Relaxed structures from a DFT study of the etch step (*O)3Si(OH) + HCl(g) → (*O)3SiCl + H2O(g) (HCl replacing OH) on amorphous SiO2 with 4.1 OH per nm²

They can include metastable forms and reference structures, such as a clean host or a free molecule. Learned potentials proposed many of the starting structures, and made any amorphous part.

A slab (ClH13O60Si29), relaxed in r2SCAN+rVV10 with the first 34 atoms held:
103
Lattice="12.0481 0 0 -0.1842 12.0409 0 0 0 25" pbc="T T F"
H 6.495 8.504 6
H 1.397 2.37 6.221
H 5.891 4.253 6.189
H 11.44 11.547 6.235
O 0.269 11.591 6.618
O 0.771 2.226 6.933
O 8.161 3.645 7.092
H 10.633 4.226 7.212
Si 6.606 3.958 7.436
Si 6.571 8.685 7.449
Si 0.771 0.764 7.654
O 7.192 10.182 7.744
H 2.94 4.14 7.884
Si 9.444 3.98 8.027
O 5.941 2.668 8.148
O 7.549 7.546 8.092
O 5.076 8.57 8.086
O 2.237 0.405 8.21
O 6.488 5.182 8.481
O 9.145 0.083 8.704
O 11.695 0.874 8.784
O 9.067 5.368 8.81
O 3.884 10.753 8.875
O 9.703 2.679 8.951
Si 7.654 6.183 8.968
Si 7.948 10.878 9.001
Si 3.326 0.06 9.347
Si 10.2 1.178 9.301
Si 4.285 9.267 9.312
O 8.806 9.659 9.647
O 2.968 8.441 9.835
O 6.863 11.426 10.101
O 5.329 9.28 10.562
O 2.308 11.819 10.685
Si 3.012 4.295 9.332
O 3.007 5.891 9.463
O 4.472 1.165 9.661
Si 5.364 2.516 9.668
O 4.383 3.748 9.987
O 1.806 3.593 10.16
O 7.318 6.417 10.535
Si 2.849 7.021 10.575
O 6.532 2.629 10.805
O 10.347 1.088 10.902
Si 9.201 9.47 11.213
O 1.408 6.788 11.288
O 10.692 9.98 11.491
O 11.732 3.264 11.56
O 4.134 7.031 11.578
Si 1.3 3.307 11.675
O 8.998 7.957 11.712
Si 7.11 11.488 11.705
O 9.051 3.176 11.777
Si 10.457 2.347 11.924
Si 4.96 8.404 11.912
O 7.959 0.864 12.041
Si 7.615 2.438 11.998
Si 7.651 7.083 11.963
Si 2.014 0.28 12.143
O 8.188 10.364 12.101
O 1.955 1.914 12.222
O 0.339 11.777 12.365
O 6.408 8.002 12.488
O 1.689 4.57 12.652
O 5.871 11.322 12.732
Si 1.179 6.12 12.754
Si 11.439 10.56 12.801
O 3.97 9.261 12.852
O 7.927 6.048 13.168
O 0.249 9.303 13.346
O 2.77 11.624 13.269
O 10.721 1.802 13.41
O 11.715 6.143 13.36
O 7.137 2.768 13.515
O 1.97 7.164 13.728
O 10.377 11.203 13.863
Si 3.373 10.279 13.96
Si 1.182 8.454 14.37
Si 5.956 11.28 14.383
Si 10.325 0.662 14.489
H 8.031 10.439 14.551
Si 8.23 6.476 14.72
O 9.697 7.193 14.734
O 8.762 0.935 14.821
Si 7.406 1.838 14.837
Si 11.191 6.622 14.843
O 2.29 9.498 14.886
O 7.137 10.273 14.873
O 4.576 10.684 14.941
O 6.236 0.74 14.951
H 7.036 8.361 15.142
O 7.107 7.418 15.357
O 0.152 7.767 15.425
O 8.335 5.122 15.625
O 11.24 0.751 15.805
O 11.078 5.356 15.861
H 7.548 3.75 15.956
H 9.224 4.972 15.992
O 7.389 2.79 16.147
H 11.845 4.908 16.221
H 10.925 1.306 16.534
H 8.624 2.613 17.2
Cl 9.736 2.648 17.946

A slab (ClH13O60Si29), relaxed in r2SCAN+rVV10 with the first 34 atoms held:
103
Lattice="12.0481 0 0 -0.1842 12.0409 0 0 0 25" pbc="T T F"
H 6.495 8.504 6
H 1.397 2.37 6.221
H 5.891 4.253 6.189
H 11.44 11.547 6.235
O 0.269 11.591 6.618
O 0.771 2.226 6.933
O 8.161 3.645 7.092
H 10.633 4.226 7.212
Si 6.606 3.958 7.436
Si 6.571 8.685 7.449
Si 0.771 0.764 7.654
O 7.192 10.182 7.744
H 2.94 4.14 7.884
Si 9.444 3.98 8.027
O 5.941 2.668 8.148
O 7.549 7.546 8.092
O 5.076 8.57 8.086
O 2.237 0.405 8.21
O 6.488 5.182 8.481
O 9.145 0.083 8.704
O 11.695 0.874 8.784
O 9.067 5.368 8.81
O 3.884 10.753 8.875
O 9.703 2.679 8.951
Si 7.654 6.183 8.968
Si 7.948 10.878 9.001
Si 3.326 0.06 9.347
Si 10.2 1.178 9.301
Si 4.285 9.267 9.312
O 8.806 9.659 9.647
O 2.968 8.441 9.835
O 6.863 11.426 10.101
O 5.329 9.28 10.562
O 2.308 11.819 10.685
Si 3.008 4.294 9.332
O 2.997 5.89 9.464
O 4.471 1.165 9.661
Si 5.363 2.517 9.67
O 4.382 3.749 9.986
O 1.804 3.587 10.158
O 7.32 6.428 10.532
Si 2.848 7.021 10.577
O 6.52 2.623 10.823
O 10.335 1.086 10.903
Si 9.208 9.471 11.21
O 1.408 6.792 11.294
O 10.697 9.991 11.481
O 11.727 3.258 11.557
O 4.139 7.024 11.572
Si 1.295 3.305 11.674
O 9.006 7.963 11.716
Si 7.107 11.479 11.702
O 9.037 3.169 11.781
Si 10.447 2.348 11.922
Si 4.963 8.398 11.909
Si 7.602 2.436 12.02
Si 7.66 7.084 11.965
Si 2.017 0.281 12.144
O 7.935 0.857 12.076
O 8.198 10.37 12.1
O 1.957 1.914 12.222
O 0.339 11.786 12.372
O 6.411 8.001 12.49
O 1.684 4.569 12.647
O 5.859 11.272 12.709
Si 1.171 6.118 12.756
O 3.958 9.245 12.844
Si 11.439 10.566 12.796
O 7.948 6.036 13.146
O 0.251 9.308 13.332
O 2.775 11.621 13.267
O 10.708 1.804 13.409
O 11.708 6.141 13.362
O 7.145 2.766 13.547
O 1.961 7.16 13.736
O 10.369 11.2 13.861
Si 3.371 10.269 13.953
Si 1.174 8.458 14.364
H 8.022 10.356 14.443
Si 5.961 11.235 14.357
Si 10.339 0.66 14.489
Si 8.238 6.384 14.727
O 9.706 7.099 14.791
O 7.153 10.243 14.846
O 6.245 0.7 14.898
O 8.793 0.962 14.885
Si 7.407 1.809 14.852
Si 11.216 6.595 14.866
O 2.284 9.5 14.883
O 4.582 10.655 14.934
H 7.051 8.283 15.138
O 7.117 7.344 15.362
O 0.14 7.791 15.423
O 8.419 5.041 15.578
H 7.727 4.373 15.71
O 11.303 0.721 15.776
O 11.361 5.335 15.907
O 7.27 2.759 16.16
H 11.168 1.443 16.401
H 0.142 5.303 16.393
H 7.955 2.679 16.837
H 10.337 4.15 16.787
Cl 10.138 3.175 17.653

A slab (ClH13O60Si29), relaxed in r2SCAN+rVV10 with the first 34 atoms held:
103
Lattice="12.0481 0 0 -0.1842 12.0409 0 0 0 25" pbc="T T F"
H 6.495 8.504 6
H 1.397 2.37 6.221
H 5.891 4.253 6.189
H 11.44 11.547 6.235
O 0.269 11.591 6.618
O 0.771 2.226 6.933
O 8.161 3.645 7.092
H 10.633 4.226 7.212
Si 6.606 3.958 7.436
Si 6.571 8.685 7.449
Si 0.771 0.764 7.654
O 7.192 10.182 7.744
H 2.94 4.14 7.884
Si 9.444 3.98 8.027
O 5.941 2.668 8.148
O 7.549 7.546 8.092
O 5.076 8.57 8.086
O 2.237 0.405 8.21
O 6.488 5.182 8.481
O 9.145 0.083 8.704
O 11.695 0.874 8.784
O 9.067 5.368 8.81
O 3.884 10.753 8.875
O 9.703 2.679 8.951
Si 7.654 6.183 8.968
Si 7.948 10.878 9.001
Si 3.326 0.06 9.347
Si 10.2 1.178 9.301
Si 4.285 9.267 9.312
O 8.806 9.659 9.647
O 2.968 8.441 9.835
O 6.863 11.426 10.101
O 5.329 9.28 10.562
O 2.308 11.819 10.685
Si 3.023 4.298 9.329
O 3.027 5.895 9.447
O 4.47 1.164 9.658
Si 5.365 2.512 9.666
O 4.391 3.748 9.988
O 1.815 3.604 10.159
O 7.322 6.421 10.535
Si 2.857 7.017 10.565
O 6.538 2.609 10.794
O 10.352 1.097 10.903
Si 9.194 9.474 11.217
O 1.41 6.773 11.262
O 11.735 3.284 11.539
O 10.671 10.013 11.519
O 4.137 7.026 11.572
Si 1.304 3.313 11.671
O 9.002 7.96 11.717
Si 7.102 11.49 11.703
O 9.043 3.183 11.757
Si 10.456 2.374 11.904
Si 4.961 8.398 11.911
Si 7.613 2.433 11.995
Si 7.656 7.08 11.966
Si 2.011 0.282 12.144
O 7.965 0.857 12.053
O 8.169 10.356 12.105
O 1.947 1.915 12.214
O 0.332 11.789 12.388
O 6.408 7.993 12.494
O 1.69 4.573 12.654
Si 1.18 6.124 12.735
O 5.854 11.313 12.714
O 3.966 9.251 12.849
Si 11.404 10.6 12.835
O 7.947 6.04 13.161
O 11.714 6.139 13.339
O 2.768 11.618 13.263
O 10.721 1.859 13.403
O 0.185 9.333 13.408
O 7.128 2.775 13.497
O 1.953 7.194 13.694
O 10.336 11.269 13.889
Si 3.368 10.272 13.956
Si 1.159 8.46 14.372
H 7.994 10.351 14.395
Si 5.95 11.264 14.364
Si 10.295 0.749 14.487
Si 8.249 6.413 14.726
Si 11.208 6.584 14.836
O 9.709 7.149 14.77
O 7.142 10.26 14.839
O 6.23 0.719 14.923
O 8.755 1.045 14.875
Si 7.345 1.877 14.854
O 2.275 9.502 14.881
O 4.575 10.667 14.937
Cl 4.059 3.707 15.052
H 7.006 8.258 15.154
O 7.119 7.327 15.396
O 0.158 7.734 15.429
O 8.384 5.038 15.594
H 5.116 3.371 15.72
O 11.267 0.99 15.758
O 11.136 5.285 15.824
H 11.894 4.705 15.931
H 9.294 4.873 15.893
O 7.095 2.817 16.133
H 7.484 3.716 16.052
H 11.109 0.502 16.567

A slab (ClH13O60Si29), relaxed in r2SCAN+rVV10 with the first 34 atoms held:
103
Lattice="12.0481 0 0 -0.1842 12.0409 0 0 0 25" pbc="T T F"
H 6.495 8.504 6
H 1.397 2.37 6.221
H 5.891 4.253 6.189
H 11.44 11.547 6.235
O 0.269 11.591 6.618
O 0.771 2.226 6.933
O 8.161 3.645 7.092
H 10.633 4.226 7.212
Si 6.606 3.958 7.436
Si 6.571 8.685 7.449
Si 0.771 0.764 7.654
O 7.192 10.182 7.744
H 2.94 4.14 7.884
Si 9.444 3.98 8.027
O 5.941 2.668 8.148
O 7.549 7.546 8.092
O 5.076 8.57 8.086
O 2.237 0.405 8.21
O 6.488 5.182 8.481
O 9.145 0.083 8.704
O 11.695 0.874 8.784
O 9.067 5.368 8.81
O 3.884 10.753 8.875
O 9.703 2.679 8.951
Si 7.654 6.183 8.968
Si 7.948 10.878 9.001
Si 3.326 0.06 9.347
Si 10.2 1.178 9.301
Si 4.285 9.267 9.312
O 8.806 9.659 9.647
O 2.968 8.441 9.835
O 6.863 11.426 10.101
O 5.329 9.28 10.562
O 2.308 11.819 10.685
Si 3.012 4.295 9.332
O 3.007 5.891 9.464
O 4.472 1.165 9.661
Si 5.364 2.516 9.668
O 4.384 3.748 9.987
O 1.807 3.592 10.16
O 7.317 6.417 10.535
Si 2.849 7.021 10.576
O 6.531 2.628 10.806
O 10.348 1.088 10.901
Si 9.201 9.469 11.213
O 1.408 6.787 11.288
O 10.693 9.979 11.49
O 11.732 3.264 11.56
O 4.134 7.031 11.578
Si 1.3 3.307 11.675
O 8.998 7.957 11.712
Si 7.111 11.488 11.705
O 9.051 3.176 11.777
Si 10.457 2.347 11.923
Si 4.96 8.404 11.912
O 7.959 0.864 12.042
Si 7.616 2.438 11.998
Si 7.651 7.084 11.963
Si 2.014 0.28 12.143
O 8.188 10.364 12.101
O 1.955 1.913 12.222
O 0.34 11.775 12.365
O 6.408 8.003 12.488
O 1.69 4.569 12.651
O 5.871 11.323 12.732
Si 1.179 6.119 12.755
Si 11.439 10.559 12.801
O 3.971 9.261 12.852
O 7.927 6.049 13.168
O 0.249 9.301 13.348
O 2.77 11.624 13.269
O 10.72 1.802 13.41
O 11.716 6.142 13.361
O 7.14 2.768 13.516
O 1.971 7.164 13.729
O 10.377 11.201 13.863
Si 3.373 10.279 13.961
Si 1.182 8.453 14.371
Si 5.956 11.282 14.384
Si 10.328 0.661 14.488
H 8.033 10.445 14.56
Si 8.231 6.48 14.72
O 9.699 7.193 14.733
O 8.765 0.933 14.823
Si 7.41 1.838 14.839
Si 11.192 6.62 14.845
O 2.291 9.497 14.887
O 7.137 10.275 14.875
O 4.577 10.685 14.941
O 6.237 0.742 14.952
H 7.037 8.367 15.139
O 7.108 7.424 15.356
O 0.154 7.765 15.427
O 8.331 5.126 15.627
O 11.246 0.746 15.802
O 11.078 5.353 15.86
H 7.546 3.752 15.954
H 9.219 4.976 15.998
O 7.397 2.791 16.147
H 11.843 4.929 16.252
H 10.947 1.32 16.522
H 8.656 2.643 17.183
Cl 9.78 2.717 17.907

A slab (ClH11O59Si29), relaxed in r2SCAN+rVV10 with the first 34 atoms held:
100
Lattice="12.0481 0 0 -0.1842 12.0409 0 0 0 25" pbc="T T F"
H 6.495 8.504 6
H 1.397 2.37 6.221
H 5.891 4.253 6.189
H 11.44 11.547 6.235
O 0.269 11.591 6.618
O 0.771 2.226 6.933
O 8.161 3.645 7.092
H 10.633 4.226 7.212
Si 6.606 3.958 7.436
Si 6.571 8.685 7.449
Si 0.771 0.764 7.654
O 7.192 10.182 7.744
H 2.94 4.14 7.884
Si 9.444 3.98 8.027
O 5.941 2.668 8.148
O 7.549 7.546 8.092
O 5.076 8.57 8.086
O 2.237 0.405 8.21
O 6.488 5.182 8.481
O 9.145 0.083 8.704
O 11.695 0.874 8.784
O 9.067 5.368 8.81
O 3.884 10.753 8.875
O 9.703 2.679 8.951
Si 7.654 6.183 8.968
Si 7.948 10.878 9.001
Si 3.326 0.06 9.347
Si 10.2 1.178 9.301
Si 4.285 9.267 9.312
O 8.806 9.659 9.647
O 2.968 8.441 9.835
O 6.863 11.426 10.101
O 5.329 9.28 10.562
O 2.308 11.819 10.685
Si 3.005 4.293 9.33
O 2.997 5.889 9.452
O 4.473 1.165 9.663
Si 5.363 2.52 9.673
O 4.379 3.75 9.986
O 1.801 3.58 10.155
O 7.311 6.433 10.527
Si 2.849 7.017 10.57
O 6.51 2.631 10.841
O 10.314 1.08 10.905
Si 9.213 9.475 11.21
O 1.413 6.785 11.283
O 10.698 10.001 11.49
O 11.725 3.241 11.555
O 4.148 7.014 11.557
Si 1.295 3.304 11.674
O 8.999 7.967 11.709
Si 7.099 11.467 11.702
O 9.027 3.158 11.799
Si 10.442 2.341 11.927
Si 4.956 8.393 11.904
Si 7.588 2.439 12.044
Si 7.652 7.09 11.957
Si 2.018 0.279 12.145
O 7.885 0.854 12.111
O 8.213 10.382 12.102
O 1.959 1.912 12.225
O 0.339 11.791 12.386
O 6.405 8.005 12.493
O 1.685 4.567 12.639
O 5.849 11.199 12.688
Si 1.173 6.118 12.752
O 3.929 9.229 12.828
Si 11.437 10.568 12.81
O 7.94 6.032 13.128
O 11.711 6.161 13.337
O 0.246 9.312 13.343
O 2.771 11.614 13.273
O 10.703 1.796 13.414
O 7.149 2.778 13.587
O 1.971 7.167 13.719
Si 3.353 10.246 13.948
O 10.384 11.214 13.892
Si 5.953 11.165 14.333
Si 1.162 8.438 14.368
H 8.014 10.284 14.429
Si 10.32 0.678 14.511
Si 8.279 6.397 14.692
O 9.707 7.172 14.708
O 6.224 0.647 14.831
O 7.148 10.193 14.845
O 8.771 0.963 14.894
Si 7.369 1.764 14.851
Si 11.203 6.579 14.857
O 2.263 9.497 14.887
O 4.576 10.604 14.926
H 7.018 8.205 15.214
O 7.118 7.259 15.392
O 0.136 7.767 15.418
O 8.549 5.025 15.504
H 0.029 0.685 15.931
O 11.14 0.876 15.882
H 7.827 4.535 15.913
O 11.297 5.321 15.854
H 10.456 4.867 16.002
Cl 7.046 2.72 16.623

A slab (ClH11O59Si29), relaxed in r2SCAN+rVV10 with the first 34 atoms held:
100
Lattice="12.0481 0 0 -0.1842 12.0409 0 0 0 25" pbc="T T F"
H 6.495 8.504 6
H 1.397 2.37 6.221
H 5.891 4.253 6.189
H 11.44 11.547 6.235
O 0.269 11.591 6.618
O 0.771 2.226 6.933
O 8.161 3.645 7.092
H 10.633 4.226 7.212
Si 6.606 3.958 7.436
Si 6.571 8.685 7.449
Si 0.771 0.764 7.654
O 7.192 10.182 7.744
H 2.94 4.14 7.884
Si 9.444 3.98 8.027
O 5.941 2.668 8.148
O 7.549 7.546 8.092
O 5.076 8.57 8.086
O 2.237 0.405 8.21
O 6.488 5.182 8.481
O 9.145 0.083 8.704
O 11.695 0.874 8.784
O 9.067 5.368 8.81
O 3.884 10.753 8.875
O 9.703 2.679 8.951
Si 7.654 6.183 8.968
Si 7.948 10.878 9.001
Si 3.326 0.06 9.347
Si 10.2 1.178 9.301
Si 4.285 9.267 9.312
O 8.806 9.659 9.647
O 2.968 8.441 9.835
O 6.863 11.426 10.101
O 5.329 9.28 10.562
O 2.308 11.819 10.685
Si 3.006 4.294 9.33
O 2.998 5.89 9.455
O 4.474 1.164 9.662
Si 5.363 2.519 9.674
O 4.382 3.751 9.986
O 1.802 3.583 10.154
O 7.309 6.432 10.527
Si 2.849 7.017 10.572
O 6.509 2.626 10.846
O 10.316 1.084 10.905
Si 9.213 9.471 11.208
O 1.413 6.786 11.287
O 11.724 3.25 11.548
O 10.699 9.992 11.484
O 4.147 7.016 11.559
Si 1.294 3.305 11.672
O 8.998 7.964 11.709
Si 7.101 11.468 11.7
O 9.027 3.161 11.794
Si 10.444 2.348 11.922
Si 4.955 8.395 11.905
Si 7.592 2.436 12.044
Si 7.65 7.089 11.956
Si 2.014 0.28 12.145
O 7.895 0.851 12.109
O 8.21 10.377 12.102
O 1.955 1.912 12.219
O 0.333 11.79 12.374
O 6.405 8.005 12.493
O 1.684 4.567 12.638
O 5.849 11.207 12.686
Si 1.173 6.117 12.755
O 3.934 9.232 12.833
Si 11.442 10.562 12.801
O 7.938 6.031 13.129
O 11.711 6.162 13.342
O 0.256 9.31 13.334
O 2.769 11.613 13.269
O 10.707 1.807 13.409
O 7.166 2.766 13.594
O 1.972 7.163 13.724
Si 3.352 10.251 13.95
O 10.371 11.197 13.875
H 7.984 10.223 14.327
Si 5.957 11.161 14.33
Si 1.168 8.44 14.366
Si 10.349 0.67 14.486
Si 8.279 6.398 14.691
O 9.706 7.178 14.706
O 6.249 0.634 14.844
O 7.154 10.178 14.82
O 8.8 0.951 14.898
Si 7.396 1.749 14.853
Si 11.203 6.588 14.859
O 2.268 9.495 14.89
O 4.577 10.612 14.927
H 7.008 8.198 15.206
O 7.119 7.256 15.396
O 0.133 7.781 15.416
O 8.556 5.027 15.504
O 11.331 0.894 15.744
H 7.834 4.526 15.901
O 11.296 5.342 15.87
H 10.46 4.874 16
H 11.418 0.217 16.415
Cl 7.084 2.706 16.629

A slab (ClH11O59Si29), relaxed in r2SCAN+rVV10 with the first 34 atoms held:
100
Lattice="12.0481 0 0 -0.1842 12.0409 0 0 0 25" pbc="T T F"
H 6.495 8.504 6
H 1.397 2.37 6.221
H 5.891 4.253 6.189
H 11.44 11.547 6.235
O 0.269 11.591 6.618
O 0.771 2.226 6.933
O 8.161 3.645 7.092
H 10.633 4.226 7.212
Si 6.606 3.958 7.436
Si 6.571 8.685 7.449
Si 0.771 0.764 7.654
O 7.192 10.182 7.744
H 2.94 4.14 7.884
Si 9.444 3.98 8.027
O 5.941 2.668 8.148
O 7.549 7.546 8.092
O 5.076 8.57 8.086
O 2.237 0.405 8.21
O 6.488 5.182 8.481
O 9.145 0.083 8.704
O 11.695 0.874 8.784
O 9.067 5.368 8.81
O 3.884 10.753 8.875
O 9.703 2.679 8.951
Si 7.654 6.183 8.968
Si 7.948 10.878 9.001
Si 3.326 0.06 9.347
Si 10.2 1.178 9.301
Si 4.285 9.267 9.312
O 8.806 9.659 9.647
O 2.968 8.441 9.835
O 6.863 11.426 10.101
O 5.329 9.28 10.562
O 2.308 11.819 10.685
Si 3.015 4.299 9.332
O 3.02 5.893 9.463
O 4.476 1.162 9.661
Si 5.364 2.514 9.666
O 4.385 3.744 9.991
O 1.805 3.598 10.156
O 7.301 6.464 10.514
Si 2.854 7.022 10.578
O 6.544 2.625 10.799
O 10.318 1.076 10.904
Si 9.198 9.473 11.215
O 1.412 6.786 11.281
O 11.733 3.242 11.549
O 10.675 10.017 11.489
O 4.141 7.03 11.578
Si 1.306 3.312 11.674
O 9.004 7.964 11.729
Si 7.088 11.475 11.707
Si 10.474 2.318 11.931
O 9.052 3.155 11.86
Si 4.965 8.402 11.921
Si 7.59 2.423 12.019
Si 7.655 7.086 11.955
Si 2.008 0.286 12.14
O 7.928 0.852 12.082
O 8.167 10.351 12.105
O 1.97 1.922 12.215
O 0.314 11.823 12.348
O 6.409 7.979 12.516
O 1.679 4.577 12.645
O 5.838 11.287 12.707
Si 1.161 6.128 12.751
Si 11.423 10.602 12.798
O 3.968 9.252 12.86
O 7.96 5.935 13.025
O 11.691 6.158 13.326
O 0.252 9.358 13.327
O 2.745 11.611 13.264
O 10.738 1.804 13.425
O 7.08 2.79 13.523
H 9.299 3.922 13.726
O 1.935 7.184 13.727
O 10.35 11.238 13.859
Si 3.357 10.272 13.965
H 7.86 10.104 14.238
Si 1.141 8.475 14.364
Si 5.945 11.262 14.363
Si 10.293 0.68 14.507
Si 8.525 5.794 14.543
O 9.246 4.32 14.605
O 9.679 6.9 14.832
O 6.199 0.744 14.888
O 8.763 1.076 14.871
Si 7.348 1.858 14.852
Si 11.256 6.536 14.885
O 2.27 9.498 14.889
O 7.183 10.37 14.867
O 4.557 10.699 14.939
O 0.076 7.822 15.393
H 11.049 4.543 15.74
O 7.389 6.016 15.656
O 11.222 0.726 15.821
H 6.76 5.308 15.816
O 11.605 5.316 15.887
H 11.021 1.341 16.528
Cl 7.12 2.946 16.546

A slab (ClH11O59Si29), relaxed in r2SCAN+rVV10 with the first 34 atoms held:
100
Lattice="12.0481 0 0 -0.1842 12.0409 0 0 0 25" pbc="T T F"
H 6.495 8.504 6
H 1.397 2.37 6.221
H 5.891 4.253 6.189
H 11.44 11.547 6.236
O 0.269 11.59 6.618
O 0.771 2.226 6.933
O 8.161 3.645 7.092
H 10.634 4.226 7.212
Si 6.606 3.958 7.436
Si 6.571 8.685 7.449
Si 0.771 0.764 7.654
O 7.192 10.182 7.744
H 2.94 4.14 7.884
Si 9.444 3.98 8.027
O 5.941 2.668 8.148
O 7.549 7.546 8.092
O 5.076 8.57 8.086
O 2.237 0.405 8.21
O 6.488 5.182 8.481
O 9.145 0.083 8.704
O 11.695 0.874 8.784
O 9.067 5.368 8.81
O 3.884 10.753 8.875
O 9.703 2.679 8.951
Si 7.654 6.183 8.968
Si 7.948 10.878 9
Si 3.326 0.06 9.346
Si 10.2 1.178 9.301
Si 4.285 9.267 9.312
O 8.806 9.659 9.647
O 2.968 8.441 9.835
O 6.863 11.426 10.101
O 5.329 9.28 10.562
O 2.308 11.819 10.685
Si 3.011 4.295 9.329
O 3.011 5.892 9.458
O 4.471 1.163 9.658
Si 5.362 2.515 9.667
O 4.38 3.746 9.988
O 1.8 3.597 10.153
O 7.3 6.466 10.512
Si 2.857 7.02 10.571
O 6.523 2.619 10.807
O 10.337 1.1 10.904
Si 9.188 9.475 11.218
O 1.414 6.792 11.28
O 11.722 3.283 11.545
O 10.666 10.018 11.5
O 4.141 7.026 11.574
Si 1.291 3.313 11.667
O 9.001 7.966 11.737
Si 7.09 11.49 11.705
O 9.025 3.171 11.778
Si 10.443 2.372 11.917
Si 4.974 8.393 11.917
Si 7.59 2.439 12.017
Si 7.666 7.067 11.958
Si 2.003 0.286 12.137
O 7.934 0.861 12.073
O 8.162 10.357 12.106
O 1.949 1.92 12.213
O 0.32 11.806 12.363
O 6.409 7.951 12.526
O 1.694 4.574 12.643
Si 1.177 6.121 12.741
O 5.839 11.294 12.708
Si 11.409 10.604 12.808
O 3.978 9.241 12.863
O 7.99 5.91 13.014
O 11.714 6.139 13.34
O 0.221 9.345 13.348
O 2.751 11.611 13.259
O 10.738 1.832 13.4
O 7.072 2.782 13.518
O 1.943 7.178 13.728
O 10.345 11.246 13.88
Si 3.366 10.274 13.954
H 7.929 10.242 14.302
Si 1.146 8.472 14.354
Si 5.947 11.27 14.362
Si 10.299 0.726 14.479
Si 8.491 5.765 14.549
O 9.124 4.28 14.705
O 8.755 1.036 14.847
O 9.683 6.857 14.838
O 6.211 0.742 14.89
Si 7.36 1.872 14.852
Si 11.255 6.53 14.872
O 2.27 9.498 14.879
O 7.146 10.31 14.86
O 4.559 10.694 14.939
H 9.823 4.192 15.366
O 0.098 7.798 15.402
O 7.274 6.017 15.58
H 6.862 6.884 15.589
O 11.257 0.951 15.763
O 11.455 5.267 15.884
H 0.271 5.079 16.254
H 11.195 0.347 16.504
Cl 7.133 2.912 16.565

A slab (ClH11O59Si29), relaxed in r2SCAN+rVV10 with the first 34 atoms held:
100
Lattice="12.0481 0 0 -0.1842 12.0409 0 0 0 25" pbc="T T F"
H 6.495 8.504 6
H 1.397 2.37 6.221
H 5.891 4.253 6.189
H 11.44 11.547 6.235
O 0.269 11.591 6.618
O 0.771 2.226 6.933
O 8.161 3.645 7.092
H 10.633 4.226 7.212
Si 6.606 3.958 7.436
Si 6.571 8.685 7.449
Si 0.771 0.764 7.654
O 7.192 10.182 7.744
H 2.94 4.14 7.884
Si 9.444 3.98 8.027
O 5.941 2.668 8.148
O 7.549 7.546 8.092
O 5.076 8.57 8.086
O 2.237 0.405 8.21
O 6.488 5.182 8.481
O 9.145 0.083 8.704
O 11.695 0.874 8.784
O 9.067 5.368 8.81
O 3.884 10.753 8.875
O 9.703 2.679 8.951
Si 7.654 6.183 8.968
Si 7.948 10.878 9.001
Si 3.326 0.06 9.347
Si 10.2 1.178 9.301
Si 4.285 9.267 9.312
O 8.806 9.659 9.647
O 2.968 8.441 9.835
O 6.863 11.426 10.101
O 5.329 9.28 10.562
O 2.308 11.819 10.685
Si 3.009 4.294 9.33
O 3.007 5.89 9.461
O 4.47 1.163 9.659
Si 5.362 2.516 9.666
O 4.378 3.745 9.987
O 1.798 3.593 10.153
O 7.3 6.466 10.513
Si 2.855 7.021 10.573
O 6.526 2.621 10.803
O 10.333 1.095 10.904
Si 9.187 9.477 11.218
O 1.414 6.795 11.285
O 10.665 10.022 11.5
O 11.723 3.271 11.553
O 4.141 7.027 11.574
Si 1.291 3.312 11.669
O 9 7.968 11.737
Si 7.089 11.491 11.706
O 9.027 3.167 11.782
Si 10.442 2.36 11.925
Si 4.974 8.394 11.917
Si 7.589 2.442 12.017
Si 7.664 7.069 11.958
Si 2.007 0.288 12.136
O 7.927 0.863 12.078
O 8.165 10.362 12.108
O 1.955 1.921 12.217
O 0.322 11.811 12.365
O 6.409 7.955 12.525
O 1.693 4.574 12.64
Si 1.176 6.12 12.745
O 5.837 11.291 12.706
Si 11.411 10.606 12.806
O 3.974 9.241 12.862
O 7.986 5.912 13.015
O 11.706 6.145 13.33
O 0.23 9.349 13.34
O 2.749 11.615 13.264
O 10.733 1.811 13.404
O 7.065 2.794 13.514
O 1.939 7.178 13.734
O 10.366 11.246 13.894
Si 3.368 10.275 13.954
H 7.93 10.243 14.309
Si 1.146 8.476 14.353
Si 5.947 11.275 14.361
Si 10.283 0.718 14.501
Si 8.496 5.786 14.55
O 9.136 4.304 14.708
O 9.685 6.887 14.819
O 6.206 0.749 14.882
O 8.748 1.065 14.854
Si 7.348 1.887 14.851
Si 11.256 6.543 14.859
O 2.269 9.505 14.881
O 7.146 10.318 14.863
O 4.559 10.697 14.939
H 9.808 4.205 15.394
O 0.089 7.815 15.401
O 7.289 6.045 15.59
H 6.917 6.929 15.64
O 11.526 5.264 15.836
O 11.11 0.898 15.878
H 11.945 0.443 15.99
Cl 7.103 2.939 16.552
H -0.005 5.401 16.631
